Relaxed surfaces of Ti7GeO16 (Pc)

Miller indices refer to the conventional cell with roughly a = 7.1 Å, b = 9.8 Å, c = 7.1 Å, beta = 100.8°. A slab's termination, or an adsorbate's site, needn't be the most stable one. Unless it was free, the lattice is the bulk crystal's, which may come from another functional.

A (010) slab (4 Ge, 64 O and 28 Ti atoms), relaxed in r2SCAN:
96
Lattice="7.1079 0 0 1.3489 6.9789 0 0 0 34.1573" pbc="T T F"
O 1.798 1.141 7.415
Ti 0.823 2.914 7.834
O 1.56 4.586 7.844
O 4.324 1.561 8.01
O 6.271 3.675 8.084
Ti 3.106 0.215 8.236
O 3.875 5.303 8.848
O 6.174 6.368 8.931
O 6.968 1.416 8.983
O 1.82 2.854 9.375
Ti 5.689 4.696 9.501
Ti 5.223 1.341 9.568
Ti 2.209 4.784 9.587
O 2.968 0.757 10.136
Ge 1.248 1.264 10.127
O 4.968 2.982 10.447
O 2.072 6.508 10.538
O 7.356 4.552 10.557
O 5.394 0.366 11.343
O 2.578 3.919 11.399
O 4.86 5.366 11.367
O 0.52 1.911 11.582
Ti 7.763 3.725 12.15
Ti 4.202 3.641 12.182
Ti 4.95 6.966 12.189
Ti 6.972 0.044 12.29
O 1.881 0.287 12.957
O 4.108 1.902 12.979
O 6.117 3.803 13.029
O 1.245 5.374 13.127
O 6.669 1.063 13.846
O 3.77 4.567 13.846
O 5.802 6.436 13.765
O 1.606 2.999 13.858
Ti 1.464 1.288 14.573
Ti 4.952 1.331 14.611
Ge 2.109 4.679 14.678
Ti 5.707 4.744 14.67
O 3.134 1.06 15.436
O 2.267 6.376 15.447
O 5.139 2.965 15.468
O 7.397 4.55 15.47
O 5.436 0.288 16.231
O 0.593 1.85 16.238
O 2.583 3.784 16.243
O 4.813 5.375 16.265
Ti 1.351 6.97 16.999
Ti 3.549 0.083 17.054
Ti 4.223 3.573 17.103
Ti 0.676 3.481 17.159
O 1.908 0.295 17.915
O 4.138 1.885 17.892
O 6.111 3.777 17.926
O 1.267 5.339 17.92
O 6.723 1.061 18.687
O 1.592 2.887 18.711
O 3.809 4.55 18.721
O 5.813 6.454 18.689
Ge 1.435 1.189 19.48
Ti 5.032 1.254 19.488
Ti 5.626 4.821 19.546
Ti 2.139 4.777 19.585
O 3.096 1.078 20.312
O 7.343 4.553 20.311
O 2.281 6.488 20.299
O 5.127 2.946 20.392
O 0.571 1.884 21.03
O 5.442 0.314 21.128
O 2.555 3.776 21.2
O 4.783 5.392 21.178
Ti 7.646 3.533 21.868
Ti 3.528 0.152 21.975
Ti 7.088 0.236 22.007
Ti 4.275 3.477 21.969
O 1.195 5.401 22.575
O 1.903 0.43 22.758
O 4.186 1.877 22.791
O 6.068 3.855 22.814
O 6.682 1.062 23.6
O 1.397 3.018 23.619
O 5.643 6.471 23.71
O 3.643 4.247 24.022
Ge 1.922 4.753 24.031
Ti 1.534 1.294 24.571
Ti 5.898 4.831 24.589
Ti 5.014 1.207 24.656
O 2.495 6.344 24.782
O 5.499 2.878 25.226
O 7.643 4.906 25.174
O 3.201 1.814 25.309
Ti 3.781 3.705 25.922
O 5.596 0.186 26.073
O 4.999 5.051 26.147
O 0.886 1.097 26.313
Ti 1.497 6.403 26.324
O 2.473 4.631 26.742

A (11-1) slab (6 Ge, 96 O and 42 Ti atoms), relaxed in r2SCAN with the first 48 atoms held:
144
Lattice="9.0482 0 0 4.524 11.1928 0 0 0 28.3416" pbc="T T F"
O 1.204 1.689 12.13
O 10.029 7.278 12.132
O 5.706 1.689 12.169
O 5.711 4.437 12.223
O 5.505 7.29 12.17
O 5.496 10.041 12.243
O 10.026 10.027 12.238
O 10.258 4.439 12.26
Ti 8.974 0.417 12.738
Ti 6.712 6.012 12.738
Ti 4.509 0.401 12.764
Ti 11.295 5.998 12.765
Ti 6.734 2.964 13.243
Ti 4.424 8.585 13.248
Ti 2.263 2.96 13.282
Ti 9.017 8.535 13.273
O 7.789 4.502 13.741
O 7.953 10.075 13.721
O 3.472 1.643 13.833
O 7.974 1.675 13.815
O 3.298 4.499 13.774
O 3.24 7.263 13.829
O 7.758 7.251 13.82
O 12.449 10.111 13.787
O 1.003 0.345 14.55
O 5.561 0.318 14.569
O 5.504 3.142 14.638
O 10.046 3.099 14.63
O 5.662 5.896 14.563
O 10.215 5.97 14.559
O 5.691 8.695 14.632
O 10.253 8.746 14.639
Ti 6.734 10.244 15.146
Ge 4.484 4.601 15.232
Ti 8.996 4.666 15.156
Ge 11.27 10.213 15.24
Ti 4.525 1.539 15.628
Ti 8.996 1.57 15.604
Ti 6.686 7.15 15.586
Ti 11.279 7.154 15.641
O 3.466 3.185 16.114
O 7.968 3.151 16.134
O 7.767 8.744 16.131
O 12.291 8.782 16.121
O 3.26 0.316 16.21
O 7.766 0.286 16.177
O 3.467 5.878 16.172
O 7.953 5.91 16.212
O 0.601 1.437 7.318
O 4.996 1.483 7.289
O 6.223 7.038 7.307
O 10.623 7.075 7.303
O 5.778 4.303 7.448
O 10.332 4.291 7.4
O 5.52 9.884 7.431
O 9.869 9.905 7.419
Ti 9.278 3.025 8.139
Ti 4.642 3.067 8.129
Ti 10.973 8.684 8.113
Ti 6.611 8.602 8.16
Ti 4.511 0.098 8.423
Ti 6.687 5.624 8.421
Ti 11.132 5.665 8.379
Ti 4.637 11.192 8.382
O 7.874 1.583 8.95
O 3.356 7.178 8.949
O 12.221 9.946 8.928
O 3.318 1.608 9.019
O 8.069 4.328 8.975
O 3.481 4.387 8.989
O 7.902 7.2 9.017
O 7.729 9.962 9.037
O 5.674 0.202 9.845
O 5.531 3.022 9.783
O 10.12 2.983 9.811
O 5.681 8.628 9.792
O 10.163 8.574 9.804
O 1.176 0.238 9.869
O 5.548 5.794 9.856
O 10.052 5.843 9.859
Ti 6.804 1.715 10.34
Ti 4.416 7.309 10.353
Ge 2.259 1.677 10.47
Ge 8.968 7.277 10.459
Ti 4.424 4.285 10.789
Ti 8.999 4.269 10.818
Ti 6.799 9.866 10.821
Ti 11.268 9.882 10.789
O 7.77 0.233 11.339
O 7.997 5.854 11.344
O 3.241 0.268 11.361
O 3.245 2.981 11.416
O 7.802 3.015 11.434
O 3.437 5.841 11.354
O 7.987 8.57 11.419
O 12.461 8.614 11.43
O 5.506 4.578 16.941
O 10.24 10.175 16.941
O 1.201 1.765 17.025
O 10.062 4.592 16.977
O 5.49 7.359 17.03
O 5.697 10.187 16.971
O 5.722 1.77 17.065
O 10.038 7.374 17.059
Ti 2.202 3.29 17.537
Ti 8.954 8.886 17.513
Ti 6.764 3.292 17.565
Ti 4.515 8.891 17.568
Ti 2.189 0.301 18.012
Ti 4.52 5.882 18.038
Ti 9.059 5.914 18.034
Ti 6.7 0.296 18.055
O 7.839 1.824 18.53
O 3.393 7.403 18.542
O 7.938 7.447 18.54
O 3.299 1.822 18.55
O 3.253 4.574 18.646
O 7.784 4.591 18.611
O 7.977 10.175 18.608
O 12.506 10.17 18.655
O 5.613 0.407 19.414
O 1.101 0.482 19.412
O 10.129 5.996 19.433
O 5.629 6.113 19.394
O 5.535 8.804 19.413
O 10.217 3.179 19.455
O 5.749 3.257 19.537
O 10.029 8.813 19.657
Ge 8.942 1.965 19.971
Ge 6.812 7.56 19.969
Ti 4.365 1.967 20.055
Ti 11.404 7.571 20.072
Ti 2.374 4.524 20.302
Ti 7.005 4.509 20.309
Ti 4.327 10.138 20.305
Ti 8.764 10.082 20.319
O 8.418 0.578 21.03
O 3.448 3.263 21.023
O 8.141 3.289 20.967
O 7.35 6.177 21.027
O 7.574 8.895 20.959
O 12.366 8.857 21.048
O 3.927 0.511 21.132
O 2.782 6.09 21.14

A (10-1) slab (4 Ge, 64 O and 28 Ti atoms), relaxed in r2SCAN with the first 48 atoms held:
96
Lattice="9.0482 0 0 0 9.7583 0 0 0 24.4309" pbc="T T F"
O 7.953 1.584 10.112
O 1.036 3.251 10.148
O 5.527 3.265 10.118
O 3.444 6.488 10.125
O 7.99 6.507 10.091
O 0.981 8.126 10.097
O 5.505 8.154 10.124
O 3.4 1.648 10.152
Ti 4.424 0.053 10.429
Ti 4.472 4.85 10.437
Ti 9.017 0.022 10.476
Ti 0.001 4.834 10.473
Ti 6.712 7.318 11.245
Ti 6.734 2.429 11.271
Ti 2.247 7.319 11.275
Ge 2.222 2.449 11.369
O 5.691 0.827 11.582
O 1.205 0.875 11.563
O 3.242 4.011 11.566
O 7.784 4.053 11.58
O 1.21 5.712 11.599
O 5.711 5.693 11.567
O 3.24 8.943 11.584
O 7.758 8.929 11.581
O 3.243 1.632 12.838
O 1.204 3.251 12.832
O 7.767 1.604 12.865
O 5.706 3.27 12.866
O 3.298 6.507 12.889
O 7.789 6.493 12.859
O 5.662 8.111 12.893
O 1.167 8.174 12.853
Ti 2.263 4.924 13.214
Ti 6.734 4.909 13.178
Ti 2.231 9.736 13.217
Ti 6.686 9.706 13.171
Ti 4.509 2.439 14.016
Ti 8.974 2.44 13.986
Ti 8.996 7.33 14.013
Ge 4.484 7.31 14.11
O 0.972 0.83 14.322
O 5.502 0.815 14.325
O 3.472 4.046 14.34
O 7.974 4.065 14.308
O 0.998 5.706 14.321
O 5.504 5.747 14.307
O 3.467 8.883 14.304
O 7.953 8.931 14.324
O 3.308 1.397 7.323
O 7.881 1.412 7.344
O 1.11 3.484 7.328
O 5.626 3.469 7.338
O 3.35 6.316 7.319
O 5.639 8.362 7.326
O 7.87 6.319 7.41
O 1.066 8.28 7.407
Ti 6.757 0.005 7.903
Ti 2.217 4.92 7.87
Ti 6.784 4.903 7.905
Ti 2.167 9.693 7.875
Ti 4.448 2.44 8.332
Ti 9.042 2.442 8.38
Ti 4.503 7.331 8.37
Ge 8.987 7.307 8.527
O 3.426 4.023 8.849
O 1.005 0.865 8.882
O 5.505 0.886 8.862
O 7.986 3.985 8.895
O 0.993 5.796 8.867
O 5.527 5.76 8.874
O 7.972 8.841 8.87
O 3.43 8.875 8.868
O 5.512 8.175 15.544
O 3.422 1.525 15.587
O 7.939 1.568 15.574
O 1.015 3.325 15.586
O 5.549 3.333 15.581
O 7.957 6.424 15.595
O 3.447 6.465 15.552
O 1.007 8.212 15.609
Ti 9.003 4.859 16.038
Ti 4.525 0.043 16.063
Ti 8.963 0.015 16.059
Ti 4.475 4.843 16.082
Ge 6.759 2.46 16.515
Ti 2.199 2.416 16.571
Ti 2.227 7.338 16.569
Ti 6.731 7.298 16.559
O 1.083 1.021 17.124
O 5.709 1.121 17.098
O 3.326 3.838 17.127
O 7.802 3.791 17.095
O 1.112 5.892 17.084
O 5.607 5.902 17.124
O 7.818 8.728 17.108
O 3.382 8.759 17.1
